Relaxed surfaces of SrCo2Si2 (I4/mmm)

Miller indices refer to the conventional cell with roughly a = 3.9 Å, c = 10.8 Å. A slab's termination, or an adsorbate's site, needn't be the most stable one. Unless it was free, the lattice is the bulk crystal's, which may come from another functional.

A (001) slab (8 Co, 8 Si and 4 Sr atoms), relaxed in RPBE:
20
Lattice="5.6144 0 0 0 5.6144 0 0 0 26.2916" pbc="T T F"
Sr 0 0 7.851
Si 2.807 0 9.279
Si 0 2.807 9.279
Co 1.412 1.412 10.41
Co 4.203 1.412 10.41
Co 1.412 4.203 10.41
Co 4.203 4.203 10.41
Si 0 0 11.509
Si 2.807 2.807 11.527
Sr 2.807 0 13.146
Sr 0 2.807 13.146
Si 0 0 14.765
Si 2.807 2.807 14.782
Co 1.395 1.395 15.881
Co 4.219 1.395 15.881
Co 1.395 4.219 15.881
Co 4.219 4.219 15.881
Si 2.807 0 17.013
Si 0 2.807 17.013
Sr 2.807 2.807 18.44

A (001) slab with H added as an adsorbate (8 Co, 1 H, 8 Si and 4 Sr atoms), relaxed in RPBE with the first 13 atoms held:
21
Lattice="5.6144 0 0 0 5.6144 0 0 0 26.2916" pbc="T T F"
Sr 0 0 6.601
Si 2.807 0 8.029
Si 0 2.807 8.029
Co 1.412 1.412 9.16
Co 4.203 1.412 9.16
Co 1.412 4.203 9.16
Co 4.203 4.203 9.16
Si 0 0 10.259
Si 2.807 2.807 10.277
Sr 2.807 0 11.896
Sr 0 2.807 11.896
Si 0 0 13.515
Si 2.807 2.807 13.532
Co 1.396 1.399 14.636
Co 4.219 1.399 14.636
Co 1.396 4.216 14.637
Co 4.219 4.216 14.636
Si 2.807 0 15.766
Si 0 2.807 15.759
Sr 2.807 2.807 17.187
H 0.001 2.807 17.395

A (001) slab with H added as an adsorbate (8 Co, 1 H, 8 Si and 4 Sr atoms), relaxed in RPBE with the first 13 atoms held:
21
Lattice="5.6144 0 0 0 5.6144 0 0 0 26.2916" pbc="T T F"
Sr 0 0 6.601
Si 2.807 0 8.029
Si 0 2.807 8.029
Co 1.412 1.412 9.16
Co 4.203 1.412 9.16
Co 1.412 4.203 9.16
Co 4.203 4.203 9.16
Si 0 0 10.259
Si 2.807 2.807 10.277
Sr 2.807 0 11.896
Sr 0 2.807 11.896
Si 0 0 13.515
Si 2.807 2.807 13.532
Co 1.398 1.392 14.6
Co 4.214 1.401 14.617
Co 1.399 4.216 14.624
Co 4.222 4.226 14.664
Si 2.782 0.012 15.794
Si 0.015 2.78 15.773
H 4.291 4.528 16.2
Sr 2.799 2.8 17.198
